Relaxed structures: Im-3m Ta(110) on P63/mmc PdTe(10-10)

6 cells of Ta(110) on 2 of PdTe(10-10), with [1-1-1] along [0001]; the film is strained by +3.4% and +0.1% in the plane and −1.9% along its normal. The learned potential PET-MAD placed the film on the substrate, for up to three pairs of terminations. DFT then relaxed up to 6 Å on each side of the interface, with the rest of the substrate held and the rest of the film rigid, and the same atoms of each slab alone.

The interface (Pd16Ta30Te16), relaxed in r2SCAN+rVV10:
62
Lattice="0 5.7084 0 -8.3402 0 0 0 0 38.4" pbc="T T F"
Te -8.333 1.414 7.183
Te -4.163 1.414 7.183
Pd -6.25 0.009 8.388
Pd -2.08 0.009 8.388
Pd -6.248 2.82 8.382
Pd -2.078 2.82 8.382
Te -8.335 4.269 9.402
Te -4.165 4.269 9.402
Te -6.254 1.422 10.779
Te -2.084 1.422 10.779
Pd -4.171 2.861 11.91
Pd -0.001 2.861 11.91
Pd -4.17 5.695 11.908
Pd 0 5.695 11.908
Te -6.255 4.281 13.106
Te -2.085 4.281 13.106
Te -4.17 1.427 14.31
Te 0 1.427 14.31
Pd -6.285 2.971 15.433
Pd -2.056 5.586 15.433
Pd -6.228 0.072 15.62
Pd -2.112 2.776 15.621
Te 0 4.279 16.636
Te -4.17 4.277 16.828
Te -2.335 1.083 17.777
Te -5.999 1.763 17.775
Te -1.568 3.533 19.974
Pd -4.166 4.279 20.034
Te -6.766 5.014 19.974
Pd -4.165 1.424 20.108
Pd -1.346 0.607 20.212
Pd -6.987 2.23 20.211
Ta -5.523 3.293 22.246
Ta -8.335 4.271 22.216
Ta -2.808 5.25 22.247
Ta -5.52 0.474 22.257
Ta -8.335 1.417 22.346
Ta -2.809 2.36 22.258
Ta -1.385 0.467 24.531
Ta -4.164 1.415 24.516
Ta -6.943 2.364 24.531
Ta -1.376 3.325 24.496
Ta -4.165 4.27 24.504
Ta -6.952 5.214 24.496
Ta -5.554 0.463 26.792
Ta -8.334 1.415 26.792
Ta -2.774 2.366 26.792
Ta -5.554 3.318 26.792
Ta -8.334 4.269 26.792
Ta -2.774 5.22 26.792
Ta -1.385 0.464 29.12
Ta -4.165 1.415 29.12
Ta -6.945 2.367 29.12
Ta -1.385 3.318 29.12
Ta -4.165 4.27 29.12
Ta -6.945 5.221 29.12
Ta -5.557 0.462 31.275
Ta -8.337 1.413 31.275
Ta -2.777 2.365 31.275
Ta -5.557 3.316 31.275
Ta -8.337 4.268 31.275
Ta -2.777 5.219 31.275

The strained slab of Im-3m Ta(110) alone (Ta30), relaxed in r2SCAN+rVV10:
30
Lattice="0 5.7084 0 -8.3402 0 0 0 0 22.4" pbc="T T F"
Ta -5.55 0.447 6.722
Ta -8.331 1.399 6.722
Ta -2.772 2.35 6.722
Ta -5.551 3.301 6.721
Ta -8.331 4.253 6.722
Ta -2.771 5.204 6.721
Ta -1.381 0.447 8.909
Ta -4.161 1.398 8.91
Ta -6.941 2.35 8.909
Ta -1.381 3.301 8.909
Ta -4.161 4.253 8.909
Ta -6.941 5.204 8.909
Ta -5.551 0.447 11.201
Ta -8.331 1.398 11.201
Ta -2.771 2.35 11.201
Ta -5.551 3.301 11.201
Ta -8.331 4.253 11.201
Ta -2.771 5.204 11.201
Ta -1.382 0.448 13.529
Ta -4.162 1.399 13.529
Ta -6.942 2.35 13.529
Ta -1.382 3.302 13.529
Ta -4.162 4.253 13.529
Ta -6.942 5.205 13.529
Ta -5.554 0.445 15.685
Ta -8.334 1.397 15.685
Ta -2.774 2.348 15.685
Ta -5.554 3.3 15.685
Ta -8.334 4.251 15.685
Ta -2.774 5.203 15.685
